Relaxed structures: Pnma Nb2C(201) on R-3m BaGeF6(11-20)

2 cells of Nb2C(201) on 3 of BaGeF6(11-20), with [010] along [1-102]; the film is strained by +2.1% and −4.6% in the plane and +1.0% along its normal. The learned potential PET-MAD placed the film on the substrate, for up to three pairs of terminations. DFT then relaxed up to 6 Å on each side of the interface, with the rest of the substrate held and the rest of the film rigid, and the same atoms of each slab alone.

The interface (15 Ba, 32 C, 90 F, 15 Ge and 64 Nb atoms), relaxed in r2SCAN+rVV10:
216
Lattice="-1.3614 6.157 0 -14.4364 0 0 0 0 46.08" pbc="T T F"
F -13.831 2.369 6.754
F -9.018 2.369 6.754
F -4.206 2.369 6.754
F -11.594 3.779 6.752
F -6.782 3.779 6.752
F -1.97 3.779 6.752
Ge -12.71 3.074 7.938
Ge -7.898 3.074 7.938
Ge -3.086 3.074 7.938
F -11.883 1.449 7.965
F -7.071 1.449 7.965
F -2.259 1.449 7.965
F -13.535 4.699 7.968
F -8.723 4.699 7.968
F -3.91 4.699 7.968
Ba -15.796 6.154 8.105
Ba -10.984 6.154 8.105
Ba -6.171 6.154 8.105
F -13.818 2.46 9.249
F -9.006 2.46 9.249
F -4.194 2.46 9.249
F -11.599 3.693 9.246
F -6.787 3.693 9.246
F -1.975 3.693 9.246
F -10.88 0.586 10.453
F -6.068 0.586 10.453
F -1.256 0.586 10.453
F -14.541 5.569 10.454
F -9.729 5.569 10.454
F -4.917 5.569 10.454
Ba -10.306 3.077 11.644
Ba -5.493 3.077 11.644
Ba -0.681 3.077 11.644
F -12.759 1.641 11.699
F -7.947 1.641 11.699
F -3.135 1.641 11.699
F -12.661 4.512 11.701
F -7.849 4.512 11.701
F -3.037 4.512 11.701
Ge -13.391 6.155 11.714
Ge -8.579 6.155 11.714
Ge -3.767 6.155 11.714
F -10.871 0.587 12.955
F -6.059 0.587 12.955
F -1.247 0.587 12.955
F -14.551 5.57 12.955
F -9.739 5.57 12.955
F -4.926 5.57 12.955
F -13.87 2.491 14.083
F -9.058 2.491 14.083
F -4.246 2.491 14.083
F -11.552 3.666 14.083
F -6.74 3.666 14.083
F -1.928 3.666 14.083
Ba -9.624 0 15.337
Ba -4.812 0 15.337
Ba 0 0 15.337
F -11.976 1.429 15.337
F -7.163 1.429 15.337
F -2.351 1.429 15.337
Ge -12.711 3.079 15.337
Ge -7.899 3.079 15.337
Ge -3.087 3.079 15.337
F -13.447 4.728 15.337
F -8.634 4.728 15.337
F -3.822 4.728 15.337
F -13.87 2.491 16.591
F -9.058 2.491 16.591
F -4.246 2.491 16.591
F -11.552 3.666 16.591
F -6.74 3.666 16.591
F -1.928 3.666 16.591
F -10.871 0.587 17.718
F -6.059 0.587 17.718
F -1.247 0.587 17.718
F -14.551 5.57 17.718
F -9.739 5.57 17.718
F -4.926 5.57 17.718
F -12.747 1.667 18.937
Ge -12.036 0.015 18.974
Ge -7.231 0.019 18.96
Ge -2.395 0 18.968
F -3.152 1.633 18.964
F -7.979 1.659 18.97
Ba -10.306 3.081 18.979
Ba -5.495 3.104 18.972
Ba -0.69 3.092 18.992
F -12.662 4.526 18.986
F -7.829 4.546 19.003
F -3.037 4.506 18.969
F -10.855 0.617 20.205
F -1.272 0.576 20.235
F -6.102 0.66 20.223
F -14.545 5.616 20.232
F -9.724 5.584 20.224
F -4.933 5.551 20.202
F -13.824 2.454 21.273
F -4.15 2.609 21.29
F -11.501 3.679 21.333
F -6.737 3.68 21.509
F -1.863 3.753 21.465
F -9.028 2.545 21.735
Ba -4.794 0.11 22.453
Ge -12.693 3.054 22.512
Ba -9.589 0.032 22.646
F -11.916 1.418 22.559
F -2.355 1.444 22.615
Ge -3.062 3.108 22.64
F -13.422 4.708 22.554
F -3.804 4.753 22.739
F -8.575 4.904 22.701
Ge -7.827 3.26 22.894
Ba -15.744 6.139 22.893
F -7.083 1.63 23.037
F -4.393 2.433 23.718
F -13.794 2.469 23.775
F -11.559 3.634 23.834
F -1.956 3.55 23.967
F -6.553 4.088 23.965
F -8.912 2.916 24.289
Nb -4.882 2.081 25.949
Nb -12.48 3.684 25.938
Nb -5.614 5.108 25.987
Nb -11.754 0.382 26.085
C -3.122 0.849 26.098
C -13.782 0.163 26.185
C -3.799 3.958 26.177
C -14.401 3.243 26.375
Nb -9.065 1.145 26.533
Nb -2.046 2.724 26.47
Nb -9.701 4.258 26.511
Nb -2.76 5.8 26.593
Nb -6.421 0.126 27.593
Nb -13.988 1.692 27.713
Nb -7.088 3.194 27.696
Nb -14.685 4.802 27.728
C -9.173 2.759 27.96
C -9.868 5.83 27.963
C -5.346 1.969 28.063
C -6.013 5.072 28.064
Nb -3.581 0.773 28.349
Nb -11.233 2.308 28.347
Nb -4.248 3.824 28.355
Nb -11.899 5.381 28.41
Nb -8.605 1.267 29.51
Nb -9.286 4.346 29.506
Nb -1.771 2.803 29.588
Nb -2.462 5.884 29.596
C -10.649 0.821 29.914
C -14.457 1.577 29.914
C -11.323 3.888 29.916
C -15.139 4.662 29.922
Nb -5.871 1.871 30.196
Nb -6.554 4.947 30.19
Nb -12.724 0.354 30.278
Nb -13.402 3.43 30.261
Nb -3.307 0.828 31.358
Nb -10.818 2.401 31.449
Nb -3.987 3.907 31.358
Nb -11.499 5.479 31.449
C -5.379 0.363 31.736
C -2.257 2.68 31.734
C -6.06 3.441 31.736
C -2.938 5.759 31.734
Nb -0.509 1.463 32.072
Nb -8.112 3.007 32.111
Nb -1.19 4.542 32.072
Nb -8.793 6.086 32.111
Nb -12.398 0.411 33.299
Nb -5.482 1.952 33.256
Nb -13.079 3.489 33.299
Nb -6.163 5.031 33.256
C -7.536 1.521 33.63
C -11.333 2.275 33.632
C -8.217 4.599 33.63
C -12.014 5.354 33.632
Nb -2.781 2.558 33.915
Nb -3.462 5.636 33.915
Nb -9.605 1.047 34.009
Nb -10.285 4.125 34.009
Nb -14.633 1.528 35.066
Nb -15.314 4.606 35.066
Nb -7.044 0.006 35.169
Nb -7.725 3.085 35.169
C -12.889 0.303 35.43
C -2.27 1.057 35.432
C -13.57 3.382 35.43
C -2.951 4.136 35.432
Nb -4.324 0.601 35.84
Nb -11.824 2.157 35.791
Nb -5.005 3.679 35.84
Nb -12.505 5.236 35.791
Nb -9.308 1.111 37.011
Nb -2.353 2.653 36.962
Nb -9.989 4.189 37.011
Nb -3.034 5.732 36.962
C -4.404 2.195 37.343
C -8.239 2.963 37.311
C -5.085 5.274 37.343
C -8.92 6.041 37.311
Nb -13.409 0.188 37.587
Nb -14.089 3.266 37.587
Nb -6.486 1.736 37.725
Nb -7.167 4.815 37.725
Nb -3.818 0.71 38.771
Nb -11.582 2.218 38.833
Nb -4.499 3.788 38.771
Nb -12.263 5.296 38.833
C -13.667 1.745 39.008
C -14.347 4.823 39.008
C -9.855 0.987 39.227
C -10.536 4.066 39.227
Nb -1.187 1.309 39.293
Nb -1.868 4.388 39.293
Nb -8.749 2.847 39.36
Nb -9.429 5.925 39.36

The strained slab of Pnma Nb2C(201) alone (32 C and 64 Nb atoms), relaxed in r2SCAN+rVV10:
96
Lattice="-1.3614 6.157 0 -14.4364 0 0 0 0 26.88" pbc="T T F"
Nb -4.888 2.159 6.743
Nb -5.569 5.238 6.743
Nb -11.753 0.615 6.771
Nb -12.434 3.693 6.771
C -3.09 0.944 6.884
C -3.771 4.023 6.884
C -13.696 0.186 7.06
C -14.377 3.265 7.06
Nb -9.048 1.235 7.29
Nb -2.027 2.795 7.289
Nb -9.729 4.314 7.29
Nb -2.708 5.873 7.289
Nb -6.41 0.205 8.367
Nb -7.09 3.284 8.367
Nb -13.956 1.744 8.488
Nb -14.637 4.822 8.488
C -9.168 2.824 8.725
C -9.849 5.902 8.725
C -5.332 2.06 8.813
C -6.013 5.138 8.813
Nb -3.559 0.838 9.111
Nb -11.212 2.369 9.143
Nb -4.24 3.917 9.111
Nb -11.892 5.448 9.143
Nb -8.588 1.337 10.263
Nb -1.757 2.858 10.345
Nb -9.269 4.416 10.263
Nb -2.438 5.937 10.345
C -10.63 0.884 10.674
C -14.438 1.636 10.676
C -11.311 3.962 10.674
C -15.119 4.715 10.676
Nb -5.857 1.938 10.945
Nb -6.538 5.016 10.945
Nb -12.706 0.409 11.031
Nb -13.387 3.487 11.031
Nb -3.291 0.892 12.114
Nb -3.972 3.971 12.114
Nb -10.803 2.464 12.205
Nb -11.483 5.543 12.205
C -5.364 0.426 12.492
C -2.242 2.744 12.49
C -6.044 3.505 12.492
C -2.923 5.822 12.49
Nb -0.494 1.527 12.827
Nb -1.175 4.605 12.827
Nb -8.097 3.071 12.866
Nb -8.778 6.15 12.866
Nb -5.467 2.016 14.012
Nb -6.148 5.095 14.012
Nb -12.383 0.474 14.054
Nb -13.063 3.553 14.054
C -7.521 1.585 14.385
C -11.318 2.339 14.388
C -8.202 4.663 14.385
C -11.998 5.418 14.388
Nb -2.765 2.621 14.671
Nb -3.446 5.7 14.671
Nb -9.589 1.11 14.765
Nb -10.27 4.189 14.765
Nb -14.618 1.592 15.822
Nb -15.298 4.67 15.822
Nb -7.029 0.07 15.924
Nb -7.709 3.149 15.924
C -12.874 0.367 16.185
C -2.255 1.121 16.187
C -13.555 3.446 16.185
C -2.936 4.2 16.187
Nb -11.809 2.221 16.547
Nb -12.49 5.299 16.547
Nb -4.309 0.665 16.596
Nb -4.99 3.743 16.596
Nb -2.338 2.717 17.717
Nb -3.019 5.795 17.717
Nb -9.292 1.175 17.767
Nb -9.973 4.253 17.767
C -4.389 2.259 18.099
C -8.224 3.026 18.067
C -5.069 5.338 18.099
C -8.905 6.105 18.067
Nb -13.393 0.252 18.343
Nb -14.074 3.33 18.343
Nb -6.471 1.8 18.481
Nb -7.151 4.879 18.481
Nb -3.803 0.773 19.527
Nb -4.484 3.852 19.527
Nb -11.566 2.282 19.589
Nb -12.247 5.36 19.589
C -13.651 1.809 19.764
C -14.332 4.887 19.764
C -9.839 1.051 19.983
Nb -1.172 1.373 20.049
C -10.52 4.129 19.983
Nb -1.853 4.451 20.049
Nb -8.733 2.911 20.116
Nb -9.414 5.989 20.116

The interface (15 Ba, 32 C, 90 F, 15 Ge and 64 Nb atoms), relaxed in r2SCAN+rVV10:
216
Lattice="-1.3614 6.157 0 -14.4364 0 0 0 0 46.08" pbc="T T F"
F -13.831 2.369 6.72
F -9.018 2.369 6.72
F -4.206 2.369 6.72
F -11.594 3.779 6.718
F -6.782 3.779 6.718
F -1.97 3.779 6.718
F -11.883 1.449 7.931
F -7.071 1.449 7.931
F -2.259 1.449 7.931
Ge -12.71 3.074 7.904
Ge -7.898 3.074 7.904
Ge -3.086 3.074 7.904
F -13.535 4.699 7.934
F -8.723 4.699 7.934
F -3.91 4.699 7.934
Ba -15.796 6.154 8.07
Ba -10.984 6.154 8.07
Ba -6.171 6.154 8.07
F -13.818 2.46 9.215
F -9.006 2.46 9.215
F -4.194 2.46 9.215
F -11.599 3.693 9.212
F -6.787 3.693 9.212
F -1.975 3.693 9.212
F -10.88 0.586 10.419
F -6.068 0.586 10.419
F -1.256 0.586 10.419
F -14.541 5.569 10.42
F -9.729 5.569 10.42
F -4.917 5.569 10.42
Ba -10.306 3.077 11.61
Ba -5.493 3.077 11.61
Ba -0.681 3.077 11.61
F -12.759 1.641 11.665
F -7.947 1.641 11.665
F -3.135 1.641 11.665
F -12.661 4.512 11.667
F -7.849 4.512 11.667
F -3.037 4.512 11.667
Ge -13.391 6.155 11.68
Ge -8.579 6.155 11.68
Ge -3.767 6.155 11.68
F -10.871 0.587 12.921
F -6.059 0.587 12.921
F -1.247 0.587 12.921
F -14.551 5.57 12.921
F -9.739 5.57 12.921
F -4.926 5.57 12.921
F -13.87 2.491 14.048
F -9.058 2.491 14.048
F -4.246 2.491 14.048
F -11.552 3.666 14.048
F -6.74 3.666 14.048
F -1.928 3.666 14.048
Ba -9.624 0 15.302
Ba -4.812 0 15.302
Ba 0 0 15.302
F -11.976 1.429 15.302
F -7.163 1.429 15.302
F -2.351 1.429 15.302
Ge -12.711 3.079 15.302
Ge -7.899 3.079 15.302
Ge -3.087 3.079 15.302
F -13.447 4.728 15.302
F -8.634 4.728 15.302
F -3.822 4.728 15.302
F -13.87 2.491 16.556
F -9.058 2.491 16.556
F -4.246 2.491 16.556
F -11.552 3.666 16.556
F -6.74 3.666 16.556
F -1.928 3.666 16.556
F -10.871 0.587 17.684
F -6.059 0.587 17.684
F -1.247 0.587 17.684
F -14.551 5.57 17.684
F -9.739 5.57 17.684
F -4.926 5.57 17.684
Ge -2.415 0.013 18.928
F -12.799 1.624 18.945
F -7.935 1.639 18.947
F -3.14 1.658 18.911
Ba -15.106 3.079 18.937
Ba -10.31 3.087 18.934
Ba -5.486 3.059 18.912
F -7.845 4.499 18.891
Ge -8.581 6.143 18.949
Ge -13.38 6.154 18.942
F -12.644 4.505 18.956
F -3.02 4.537 18.961
F -10.925 0.595 20.213
F -6.026 0.556 20.175
F -1.259 0.639 20.173
F -14.545 5.518 20.18
F -9.725 5.545 20.18
F -4.908 5.6 20.198
F -9.148 2.579 21.229
F -6.752 3.689 21.183
F -4.212 2.451 21.368
F -1.913 3.613 21.362
F -13.759 2.506 21.466
F -11.528 3.774 21.961
F -7.262 1.396 22.399
Ge -7.916 3.083 22.391
Ba -1.37 6.118 22.42
F -8.574 4.771 22.549
Ba -4.817 0.02 22.619
Ge -3.084 3.087 22.629
F -3.818 4.74 22.552
F -2.305 1.462 22.704
F -11.974 1.415 22.852
Ge -12.822 3.002 22.925
F -13.655 4.589 22.974
Ba -10.981 6.141 23.22
F -9.005 2.587 23.744
F -6.716 3.521 23.655
F -1.891 3.816 23.849
F -14.137 2.164 23.932
F -4.213 2.563 23.876
F -12.002 3.454 24.49
Nb -7.723 2.941 25.781
Nb -1.358 4.466 25.944
Nb -14.493 1.086 26.019
Nb -8.386 6.022 26.002
C -5.913 1.72 26.098
C -6.571 4.809 26.098
C -10.447 5.555 26.182
C -9.695 2.488 26.323
Nb -4.884 3.547 26.49
Nb -4.225 0.486 26.551
Nb -11.709 2.049 26.579
Nb -12.471 5.111 26.586
Nb -9.193 0.981 27.681
Nb -9.869 4.071 27.691
Nb -3.127 5.562 27.726
Nb -2.42 2.469 27.754
C -11.259 0.525 28.028
C -0.672 1.258 28.047
C -11.925 3.614 28.021
C -1.335 4.333 28.077
Nb -6.503 1.598 28.329
Nb -14.029 3.116 28.314
Nb -7.174 4.668 28.326
Nb -13.348 0.036 28.356
Nb -3.939 0.54 29.488
Nb -4.615 3.62 29.497
Nb -11.479 2.094 29.569
Nb -12.137 5.161 29.573
C -6.015 0.081 29.867
C -2.88 2.389 29.895
C -6.69 3.159 29.872
C -3.564 5.47 29.912
Nb -1.092 1.169 30.184
Nb -1.794 4.249 30.186
Nb -8.727 2.716 30.254
Nb -9.411 5.795 30.259
Nb -13.025 0.122 31.436
Nb -6.11 1.664 31.394
Nb -13.706 3.2 31.436
Nb -6.791 4.742 31.394
C -8.164 1.232 31.767
C -11.961 1.986 31.77
C -8.845 4.311 31.767
C -12.641 5.065 31.77
Nb -10.232 0.758 32.147
Nb -3.408 2.269 32.053
Nb -10.913 3.836 32.147
Nb -4.089 5.347 32.053
Nb -0.831 1.234 33.211
Nb -1.512 4.312 33.211
Nb -8.343 2.806 33.302
Nb -9.023 5.885 33.302
C -13.538 0.007 33.587
C -2.904 0.768 33.589
C -14.218 3.086 33.587
C -3.584 3.847 33.589
Nb -12.47 1.869 33.924
Nb -13.151 4.947 33.924
Nb -4.956 0.335 33.963
Nb -5.637 3.413 33.963
Nb -9.92 0.833 35.148
Nb -3.002 2.367 35.096
Nb -10.6 3.911 35.148
Nb -3.683 5.445 35.096
C -5.053 1.921 35.451
C -8.85 2.686 35.486
C -5.734 4.999 35.451
C -9.531 5.765 35.486
Nb -14.718 2.984 35.751
Nb -15.399 6.063 35.751
Nb -7.11 1.458 35.871
Nb -7.791 4.536 35.871
Nb -4.56 0.411 36.99
Nb -12.161 1.942 36.957
Nb -5.241 3.49 36.99
Nb -12.841 5.02 36.957
C -10.386 0.724 37.232
C -11.066 3.802 37.232
C -14.238 1.478 37.31
C -14.918 4.556 37.31
Nb -1.871 1.017 37.607
Nb -9.329 2.575 37.632
Nb -2.552 4.095 37.607
Nb -10.009 5.653 37.632
Nb -14.407 3.057 38.726
Nb -15.088 6.136 38.726
Nb -6.817 1.527 38.809
Nb -7.498 4.605 38.809
C -2.006 2.6 39.021
C -2.686 5.678 39.021
Nb -10.975 0.572 39.248
Nb -11.655 3.651 39.248
C -5.144 0.282 39.263
C -5.824 3.361 39.263
Nb -4.022 2.143 39.378
Nb -4.703 5.221 39.378

The strained slab of Pnma Nb2C(201) alone (32 C and 64 Nb atoms), relaxed in r2SCAN+rVV10:
96
Lattice="-1.3614 6.157 0 -14.4364 0 0 0 0 26.88" pbc="T T F"
Nb -7.688 2.885 6.675
Nb -8.364 5.96 6.662
Nb -0.417 1.393 6.78
C -5.867 1.67 6.821
Nb -15.258 4.102 6.798
C -6.553 4.75 6.826
C -9.69 2.433 7.04
C -10.355 5.511 7.045
Nb -4.178 0.431 7.265
Nb -4.865 3.509 7.255
Nb -11.712 2.012 7.351
Nb -12.375 5.064 7.355
Nb -9.152 0.942 8.46
Nb -2.39 2.437 8.49
Nb -9.824 4.021 8.465
Nb -3.039 5.517 8.491
C -11.211 0.489 8.783
C -11.896 3.564 8.799
C -1.294 4.299 8.838
C -0.608 1.217 8.855
Nb -6.456 1.542 9.08
Nb -7.139 4.619 9.083
Nb -14.652 6.154 9.122
Nb -13.98 3.079 9.172
Nb -3.894 0.492 10.242
Nb -4.576 3.576 10.238
Nb -11.412 2.048 10.343
Nb -12.099 5.131 10.343
C -5.966 0.034 10.627
C -6.646 3.111 10.627
C -3.52 5.422 10.646
C -2.843 2.344 10.673
Nb -1.075 1.121 10.96
Nb -8.68 2.67 11.025
Nb -1.749 4.2 10.961
Nb -9.361 5.75 11.026
Nb -12.98 0.078 12.201
Nb -6.064 1.62 12.158
Nb -13.66 3.156 12.201
Nb -6.745 4.698 12.158
C -8.118 1.188 12.532
C -11.915 1.942 12.534
C -8.799 4.266 12.532
C -12.595 5.021 12.534
Nb -3.362 2.225 12.817
Nb -4.043 5.303 12.817
Nb -10.186 0.714 12.911
Nb -10.867 3.792 12.911
Nb -0.785 1.19 13.975
Nb -1.466 4.268 13.975
Nb -8.297 2.762 14.066
Nb -8.977 5.841 14.066
C -2.858 0.724 14.353
C -14.172 3.042 14.351
C -3.539 3.803 14.353
C -14.853 6.12 14.351
Nb -4.91 0.291 14.728
Nb -12.425 1.825 14.689
Nb -5.591 3.369 14.728
Nb -13.105 4.903 14.689
Nb -9.874 0.789 15.912
Nb -2.956 2.323 15.86
Nb -10.554 3.867 15.912
Nb -3.637 5.401 15.86
C -5.007 1.877 16.216
C -5.688 4.955 16.216
C -8.804 2.642 16.25
C -9.485 5.721 16.25
Nb -14.672 2.94 16.515
Nb -15.353 6.019 16.515
Nb -7.064 1.414 16.636
Nb -7.745 4.492 16.636
Nb -12.115 1.898 17.722
Nb -12.796 4.976 17.722
Nb -4.514 0.367 17.754
Nb -5.195 3.446 17.754
C -10.34 0.68 17.997
C -11.021 3.758 17.997
C -14.192 1.434 18.074
C -14.872 4.512 18.074
Nb -1.825 0.973 18.371
Nb -9.283 2.531 18.396
Nb -2.506 4.051 18.371
Nb -9.963 5.609 18.396
Nb -14.361 3.013 19.491
Nb -15.042 6.091 19.491
Nb -6.771 1.483 19.573
Nb -7.452 4.561 19.573
C -1.96 2.556 19.785
C -2.64 5.635 19.785
C -5.098 0.238 20.027
Nb -10.929 0.528 20.013
C -5.778 3.317 20.027
Nb -11.61 3.607 20.013
Nb -3.976 2.099 20.143
Nb -4.657 5.177 20.143

The interface (15 Ba, 32 C, 90 F, 15 Ge and 64 Nb atoms), relaxed in r2SCAN+rVV10:
216
Lattice="-1.3614 6.157 0 -14.4364 0 0 0 0 48" pbc="T T F"
F -13.831 2.369 6.617
F -9.018 2.369 6.617
F -4.206 2.369 6.617
F -11.594 3.779 6.616
F -6.782 3.779 6.616
F -1.97 3.779 6.616
F -11.883 1.449 7.828
F -7.071 1.449 7.828
F -2.259 1.449 7.828
Ge -12.71 3.074 7.802
Ge -7.898 3.074 7.802
Ge -3.086 3.074 7.802
F -13.535 4.699 7.832
F -8.723 4.699 7.832
F -3.91 4.699 7.832
Ba -15.796 6.154 7.968
Ba -10.984 6.154 7.968
Ba -6.171 6.154 7.968
F -13.818 2.46 9.113
F -9.006 2.46 9.113
F -4.194 2.46 9.113
F -11.599 3.693 9.11
F -6.787 3.693 9.11
F -1.975 3.693 9.11
F -10.88 0.586 10.317
F -6.068 0.586 10.317
F -1.256 0.586 10.317
F -14.541 5.569 10.318
F -9.729 5.569 10.318
F -4.917 5.569 10.318
Ba -10.306 3.077 11.508
Ba -5.493 3.077 11.508
Ba -0.681 3.077 11.508
F -12.759 1.641 11.563
F -7.947 1.641 11.563
F -3.135 1.641 11.563
F -12.661 4.512 11.565
F -7.849 4.512 11.565
F -3.037 4.512 11.565
Ge -13.391 6.155 11.578
Ge -8.579 6.155 11.578
Ge -3.767 6.155 11.578
F -10.871 0.587 12.819
F -6.059 0.587 12.819
F -1.247 0.587 12.819
F -14.551 5.57 12.819
F -9.739 5.57 12.819
F -4.926 5.57 12.819
F -13.87 2.491 13.946
F -9.058 2.491 13.946
F -4.246 2.491 13.946
F -11.552 3.666 13.946
F -6.74 3.666 13.946
F -1.928 3.666 13.946
Ba -9.624 0 15.2
Ba -4.812 0 15.2
Ba 0 0 15.2
F -11.976 1.429 15.2
F -7.163 1.429 15.2
F -2.351 1.429 15.2
Ge -12.711 3.079 15.2
Ge -7.899 3.079 15.2
Ge -3.087 3.079 15.2
F -13.447 4.728 15.2
F -8.634 4.728 15.2
F -3.822 4.728 15.2
F -13.87 2.491 16.454
F -9.058 2.491 16.454
F -4.246 2.491 16.454
F -11.552 3.666 16.454
F -6.74 3.666 16.454
F -1.928 3.666 16.454
F -10.871 0.587 17.582
F -6.059 0.587 17.582
F -1.247 0.587 17.582
F -14.551 5.57 17.582
F -9.739 5.57 17.582
F -4.926 5.57 17.582
Ge -12.052 0.018 18.819
Ge -2.411 0 18.836
F -7.944 1.625 18.828
F -3.135 1.647 18.832
F -12.786 1.659 18.797
Ba -10.304 3.075 18.808
F -7.827 4.501 18.825
F -3.04 4.511 18.842
Ge -8.564 6.144 18.82
Ba -5.475 3.071 18.902
Ba -0.699 3.076 18.888
F -12.661 4.54 18.865
F -9.736 5.52 20.042
F -10.903 0.65 20.055
F -6.082 0.556 20.109
F -1.262 0.576 20.099
F -14.55 5.6 20.098
F -4.926 5.577 20.095
F -8.965 2.458 21.149
F -11.6 3.579 21.226
F -13.862 2.387 21.273
F -4.203 2.395 21.306
F -6.712 3.679 21.345
F -1.993 3.654 21.302
Ba -11.01 6.095 22.243
F -7.158 1.402 22.544
Ge -12.728 3.019 22.529
Ge -7.929 3.028 22.511
F -8.761 4.628 22.49
F -13.483 4.658 22.496
Ba -1.388 6.104 22.536
F -11.894 1.416 22.572
F -2.278 1.408 22.612
Ge -3.106 3.035 22.613
F -3.943 4.658 22.568
Ba -6.197 6.126 22.593
F -9.27 2.284 23.56
F -11.479 3.781 23.674
F -13.793 2.415 23.789
F -4.251 2.359 23.793
F -1.979 3.741 23.781
F -6.971 3.631 23.871
Nb -9.755 1.487 25.615
Nb -10.641 4.502 25.623
Nb -7.196 0.427 26.679
Nb -7.867 3.527 26.687
C -6.718 5.39 26.846
C -6.056 2.297 26.906
C -9.941 3.057 27.028
C -10.624 6.121 27.026
Nb -4.392 1.059 27.344
Nb -5.066 4.13 27.338
Nb -11.971 2.579 27.418
Nb -12.649 5.681 27.402
Nb -9.395 1.558 28.53
Nb -10.075 4.628 28.529
Nb -2.56 3.079 28.57
Nb -3.244 6.155 28.568
C -0.793 1.856 28.694
C -1.469 4.935 28.691
C -11.455 1.091 28.885
C -12.145 4.168 28.865
Nb -6.648 2.168 29.149
Nb -7.323 5.24 29.142
Nb -13.556 0.615 29.185
Nb -14.235 3.69 29.197
Nb -4.086 1.119 30.309
Nb -4.765 4.194 30.307
Nb -11.637 2.667 30.403
Nb -12.318 5.741 30.401
C -6.162 0.652 30.683
C -3.029 2.967 30.701
C -6.843 3.735 30.685
C -3.712 6.045 30.7
Nb -1.255 1.746 31.013
Nb -1.935 4.827 31.012
Nb -8.201 0.21 31.065
Nb -8.883 3.29 31.068
Nb -6.266 2.238 32.209
Nb -6.946 5.317 32.209
Nb -13.181 0.697 32.252
Nb -13.862 3.775 32.252
C -8.32 1.807 32.583
C -12.117 2.561 32.585
C -9 4.885 32.583
C -12.797 5.64 32.585
Nb -3.564 2.843 32.868
Nb -4.245 5.922 32.868
Nb -10.388 1.332 32.962
Nb -11.069 4.411 32.962
Nb -0.987 1.809 34.026
Nb -1.668 4.887 34.026
Nb -7.818 0.302 34.117
Nb -8.498 3.381 34.117
C -13.693 0.582 34.402
C -3.06 1.343 34.404
C -14.374 3.66 34.402
C -3.74 4.421 34.404
Nb -12.626 2.443 34.74
Nb -13.307 5.522 34.74
Nb -5.112 0.909 34.779
Nb -5.793 3.988 34.779
Nb -10.092 1.405 35.942
Nb -3.158 2.941 35.904
Nb -10.773 4.483 35.942
Nb -3.838 6.02 35.904
C -8.341 0.179 36.288
C -5.206 2.496 36.27
C -9.022 3.258 36.288
C -5.887 5.574 36.27
Nb -14.181 0.48 36.565
Nb -14.862 3.559 36.565
Nb -7.269 2.031 36.665
Nb -7.95 5.11 36.665
Nb -4.713 0.986 37.801
Nb -12.269 2.528 37.77
Nb -5.394 4.064 37.801
Nb -12.95 5.607 37.77
C -14.369 2.054 38.102
C -15.05 5.133 38.102
C -10.594 1.288 38.206
C -11.275 4.366 38.206
Nb -8.83 0.064 38.39
Nb -2 1.594 38.428
Nb -9.511 3.143 38.39
Nb -2.681 4.673 38.428
Nb -13.858 0.555 39.569
Nb -6.965 2.102 39.586
Nb -14.539 3.634 39.569
Nb -7.646 5.18 39.586
C -1.443 0.104 39.9
C -2.123 3.182 39.9
C -5.34 0.846 40.04
C -6.021 3.925 40.04
Nb -4.193 2.712 40.278
Nb -4.874 5.79 40.278
Nb -1.6 1.685 41.328
Nb -2.281 4.763 41.328

The strained slab of Pnma Nb2C(201) alone (32 C and 64 Nb atoms), relaxed in r2SCAN+rVV10:
96
Lattice="-1.3614 6.157 0 -14.4364 0 0 0 0 28.8" pbc="T T F"
Nb -9.853 1.36 6.517
Nb -10.534 4.439 6.517
Nb -7.197 0.341 7.591
Nb -7.878 3.419 7.591
C -6.065 2.206 7.793
C -6.745 5.285 7.793
C -9.952 2.952 7.924
C -10.633 6.031 7.924
Nb -4.404 0.96 8.263
Nb -11.983 2.501 8.301
Nb -5.085 4.039 8.263
Nb -12.663 5.579 8.301
Nb -9.408 1.458 9.432
Nb -10.089 4.537 9.432
Nb -2.58 2.985 9.49
Nb -3.261 6.064 9.49
C -0.807 1.765 9.602
C -1.488 4.844 9.602
C -11.473 0.998 9.769
C -12.154 4.077 9.769
Nb -13.569 0.524 10.088
Nb -6.66 2.074 10.059
Nb -14.249 3.602 10.088
Nb -7.34 5.152 10.059
Nb -4.103 1.026 11.224
Nb -4.783 4.105 11.224
Nb -11.656 2.571 11.303
Nb -12.337 5.65 11.303
C -6.18 0.563 11.595
C -3.045 2.877 11.614
C -6.86 3.642 11.595
C -3.725 5.956 11.614
Nb -1.266 1.659 11.92
Nb -1.947 4.737 11.92
Nb -8.22 0.119 11.972
Nb -8.901 3.198 11.972
Nb -6.282 2.148 13.116
Nb -6.963 5.227 13.116
Nb -13.198 0.606 13.159
Nb -13.879 3.685 13.159
C -8.336 1.716 13.49
C -12.133 2.471 13.492
C -9.017 4.795 13.49
C -12.814 5.549 13.492
Nb -3.581 2.753 13.775
Nb -4.261 5.832 13.775
Nb -10.405 1.242 13.869
Nb -11.085 4.321 13.869
Nb -1.004 1.718 14.933
Nb -1.684 4.797 14.933
Nb -7.834 0.212 15.024
Nb -8.515 3.291 15.024
C -13.71 0.492 15.309
C -3.076 1.253 15.311
C -14.391 3.57 15.309
C -3.757 4.331 15.311
Nb -12.643 2.353 15.647
Nb -13.323 5.431 15.647
Nb -5.129 0.819 15.685
Nb -5.809 3.897 15.685
Nb -10.108 1.315 16.848
Nb -3.174 2.851 16.811
Nb -10.789 4.393 16.848
Nb -3.855 5.93 16.811
C -8.358 0.089 17.195
C -5.223 2.405 17.177
C -9.039 3.167 17.195
C -5.904 5.484 17.177
Nb -14.198 0.39 17.471
Nb -14.878 3.469 17.471
Nb -7.286 1.941 17.572
Nb -7.967 5.02 17.572
Nb -4.729 0.896 18.708
Nb -12.285 2.438 18.677
Nb -5.41 3.974 18.708
Nb -12.966 5.517 18.677
C -14.386 1.964 19.008
C -15.066 5.043 19.008
C -10.611 1.197 19.113
C -11.291 4.276 19.113
Nb -2.017 1.504 19.335
Nb -9.527 3.053 19.297
Nb -2.697 4.583 19.335
Nb -10.208 6.131 19.297
Nb -13.875 0.465 20.475
Nb -6.982 2.012 20.492
Nb -14.555 3.544 20.475
Nb -7.663 5.09 20.492
C -1.459 0.013 20.807
C -2.14 3.092 20.807
C -5.357 0.756 20.947
C -6.037 3.834 20.947
Nb -4.21 2.622 21.185
Nb -4.89 5.7 21.185
Nb -1.617 1.594 22.235
Nb -2.297 4.673 22.235
